Relaxed surfaces of TiZnN2 (P21)

Miller indices refer to the conventional cell with roughly a = 6.5 Å, b = 5.2 Å, c = 8.7 Å, beta = 102.0°. A slab's termination, or an adsorbate's site, needn't be the most stable one. Unless it was free, the lattice is the bulk crystal's, which may come from another functional.

A (10-1) slab (24 N, 12 Ti and 12 Zn atoms), relaxed in r2SCAN+rVV10:
48
Lattice="5.2141 0 0 0 9.679 0 0 0 24.2295" pbc="T T F"
Ti 2.591 3.112 7.402
N 0.516 9.52 7.391
N 0.77 3.193 7.454
N 0.596 6.345 7.492
Zn 2.372 9.639 7.733
Zn 2.484 6.371 7.768
Ti 0.004 8.027 8.24
Zn 5.167 1.515 8.286
N 3.15 1.644 8.28
Ti 0.075 4.751 8.309
N 3.293 4.654 8.351
N 3.264 8.024 8.446
N 0.688 4.774 10.132
Zn 2.538 1.635 10.244
N 0.692 8.112 10.168
N 0.529 1.495 10.258
Ti 2.607 4.739 10.259
Ti 2.631 8.014 10.257
Ti 0.04 0.001 11.139
N 3.161 6.405 11.081
Zn 5.212 6.403 11.136
Zn 5.163 3.18 11.162
N 3.155 3.263 11.199
N 3.273 9.586 11.214
N 0.666 0.093 13.015
N 0.548 6.416 13.031
Ti 2.647 -0.001 13.091
N 0.554 3.274 13.148
Zn 2.605 3.276 13.094
Zn 2.555 6.499 13.067
Ti 0.024 1.665 13.973
Ti 0 4.94 13.97
Zn 5.145 8.044 13.986
N 3.136 8.184 13.971
N 3.299 1.567 14.062
N 3.295 4.905 14.097
N 0.657 1.655 15.784
Ti 2.682 4.928 15.92
N 0.686 5.025 15.878
N 0.543 8.035 15.949
Zn 2.56 8.164 15.944
Ti 2.611 1.652 15.99
Zn 4.979 0.04 16.496
Zn 5.091 3.308 16.462
N 3.203 3.334 16.737
N 3.123 0.159 16.839
N 3.377 6.486 16.775
Ti 5.198 6.567 16.828

A (001) slab (24 N, 12 Ti and 12 Zn atoms), relaxed in r2SCAN+rVV10 with the first 16 atoms held:
48
Lattice="5.2141 0 0 0 6.4505 0 0 0 29.9222" pbc="T T F"
Zn 2.585 3.896 13.034
N 0.544 3.962 13.022
N 0.672 0.588 13.14
Ti 2.61 0.711 13.084
N 3.138 2.246 13.944
Zn 5.144 2.28 14.037
Ti 0.031 5.492 14.007
N 3.288 5.575 14.069
Zn 2.536 2.179 15.854
N 0.52 2.281 15.948
N 0.667 5.368 15.857
Ti 2.641 5.467 15.919
N 3.127 0.514 16.805
Ti 0.034 3.778 16.834
Zn 5.143 0.616 16.899
N 3.274 3.878 16.896
Ti 2.57 0.777 7.418
N 0.763 0.722 7.465
N 0.514 4.072 7.454
Zn 2.382 3.96 7.771
N 3.154 2.271 8.26
Zn 5.167 2.375 8.336
Ti 0.051 5.581 8.291
N 3.251 5.676 8.375
Zn 2.54 2.324 10.231
N 0.682 5.489 10.192
N 0.537 2.378 10.296
Ti 2.622 5.591 10.255
N 3.268 4.033 11.095
N 3.162 0.665 11.228
Zn 5.207 0.723 11.202
Ti 0.002 3.905 11.158
Zn 2.544 0.507 18.73
N 0.678 3.671 18.686
N 0.527 0.551 18.822
Ti 2.645 3.749 18.752
N 3.29 2.201 19.612
Ti 0.002 2.095 19.662
N 3.139 5.271 19.73
Zn 5.17 5.325 19.682
N 0.555 2.138 21.555
Zn 2.599 2.09 21.617
Ti 2.63 5.309 21.637
N 0.652 5.173 21.681
Zn 5.013 0.417 22.133
N 3.137 0.403 22.416
Ti 5.176 3.649 22.513
N 3.376 3.729 22.5

A (10-2) slab (36 N, 18 Ti and 18 Zn atoms), relaxed in r2SCAN+rVV10:
72
Lattice="5.2141 0 0 0 13.9618 0 0 0 25.9996" pbc="T T F"
N 0.571 2.526 7.413
Ti 5.213 0.785 7.538
N 3.367 0.698 7.605
Zn 2.489 2.428 7.676
N 0.527 10.83 8.006
Ti 0.007 9.154 8.221
N 3.366 9.138 8.362
Zn 2.424 10.856 8.369
N 0.514 5.534 8.559
Ti 0 3.815 8.759
N 3.263 3.719 8.947
Zn 2.376 5.496 8.958
N 0.681 0.028 9.114
Ti 2.629 13.936 9.25
Zn 5.151 12.099 9.437
N 3.165 12.193 9.545
Ti 2.666 8.43 9.985
N 0.686 8.549 9.959
Zn 5.147 6.584 10.156
N 3.162 6.692 10.233
N 0.687 3.107 10.55
Ti 2.636 2.978 10.604
Zn 5.204 1.134 10.728
N 3.149 1.169 10.701
N 0.558 11.401 11.301
Zn 2.602 11.449 11.302
N 3.299 9.488 11.529
Ti 0.038 9.588 11.483
N 0.53 5.85 11.942
Zn 2.543 5.987 12.005
N 3.278 3.998 12.144
Ti 0.044 4.122 12.108
N 0.54 0.368 12.452
Zn 2.544 0.446 12.541
Ti 0.012 12.586 12.731
N 3.291 12.527 12.877
N 0.684 8.895 13.122
Ti 2.619 8.836 13.269
Zn 5.151 7.014 13.459
N 3.147 7.092 13.548
Ti 2.651 3.338 13.892
N 0.671 3.462 13.856
Zn 5.15 1.473 13.994
N 3.137 1.61 14.057
Ti 2.645 11.834 14.517
N 0.692 11.934 14.471
N 3.165 10.02 14.699
Zn 5.209 9.972 14.697
N 0.542 6.29 15.299
Zn 2.597 6.325 15.272
N 3.294 4.353 15.45
Ti 0.029 4.482 15.395
N 0.555 0.767 15.767
Zn 2.54 0.876 15.843
N 3.293 12.873 16.04
Ti 0.059 12.992 16.015
N 0.558 9.228 16.454
Zn 2.544 9.322 16.562
Ti 0.022 7.486 16.749
N 3.288 7.431 16.886
Zn 4.983 1.964 17.042
N 0.656 3.741 17.053
Ti 2.607 3.644 17.24
N 3.121 1.925 17.441
Zn 5.031 10.565 17.631
N 0.759 12.284 17.638
Ti 2.614 12.268 17.779
N 3.134 10.591 17.994
Zn 5.096 5.031 18.324
N 0.76 6.761 18.395
Ti 2.606 6.675 18.461
N 3.178 4.933 18.586

A (101) slab (36 N, 18 Ti and 18 Zn atoms), relaxed in r2SCAN+rVV10:
72
Lattice="5.2141 0 0 0 11.8676 0 0 0 28.957" pbc="T T F"
Zn 0.443 4.426 7.755
N 0.242 6.2 7.85
N 3.186 0.825 8.053
Zn 5.064 0.976 8.288
N 0.605 2.761 8.552
Zn 2.525 2.436 8.788
Ti 0.021 9.585 8.781
N 3.408 9.602 8.934
N 0.677 11.27 9.192
Ti 2.672 11.421 9.273
Ti 5.198 6.496 9.561
N 3.257 6.512 9.897
N 0.658 8.334 10.024
Ti 2.653 8.289 10.178
Ti 5.211 3.249 10.338
N 3.301 3.359 10.364
N 0.652 5.018 10.759
Ti 2.621 5.079 10.908
N 3.123 0.076 11.028
Zn 5.119 0.014 11.127
Zn 2.595 1.849 11.647
N 0.539 1.941 11.624
N 3.108 8.723 11.882
Zn 5.116 8.72 11.983
Zn 2.523 10.562 12.33
N 0.505 10.57 12.486
N 3.123 5.419 12.709
Zn 5.163 5.482 12.701
N 0.51 7.283 13.238
Zn 2.521 7.332 13.173
Ti 0.022 2.296 13.436
N 3.283 2.309 13.551
N 0.651 3.99 13.933
Ti 2.592 4.122 14.017
Ti 0.024 10.957 14.184
N 3.265 10.977 14.319
N 0.658 0.891 14.638
Ti 2.631 0.911 14.773
Ti 5.199 7.746 14.94
N 3.258 7.878 15.024
N 0.676 9.559 15.406
Ti 2.629 9.572 15.521
N 3.117 4.584 15.719
Zn 5.128 4.535 15.784
N 0.516 6.449 16.248
Zn 2.556 6.386 16.256
N 3.113 1.297 16.471
Zn 5.13 1.305 16.627
Zn 2.509 3.147 16.974
N 0.501 3.145 17.075
N 3.146 9.926 17.333
Zn 5.202 10.019 17.31
Zn 2.512 11.854 17.83
N 0.516 11.791 17.929
Ti 0.014 6.789 18.049
N 3.259 6.849 18.198
N 0.694 8.508 18.593
Ti 2.604 8.618 18.619
Ti 0.046 3.579 18.779
N 3.265 3.533 18.933
N 0.65 5.355 19.06
Ti 2.591 5.372 19.396
Ti 0.065 0.447 19.684
N 3.284 0.598 19.765
N 0.801 2.266 20.023
Ti 2.628 2.283 20.176
Zn 5.132 9.432 20.169
N 3.212 9.106 20.405
Zn 2.457 10.891 20.669
N 0.579 11.043 20.904
N 2.849 5.667 21.107
Zn 3.05 7.442 21.202
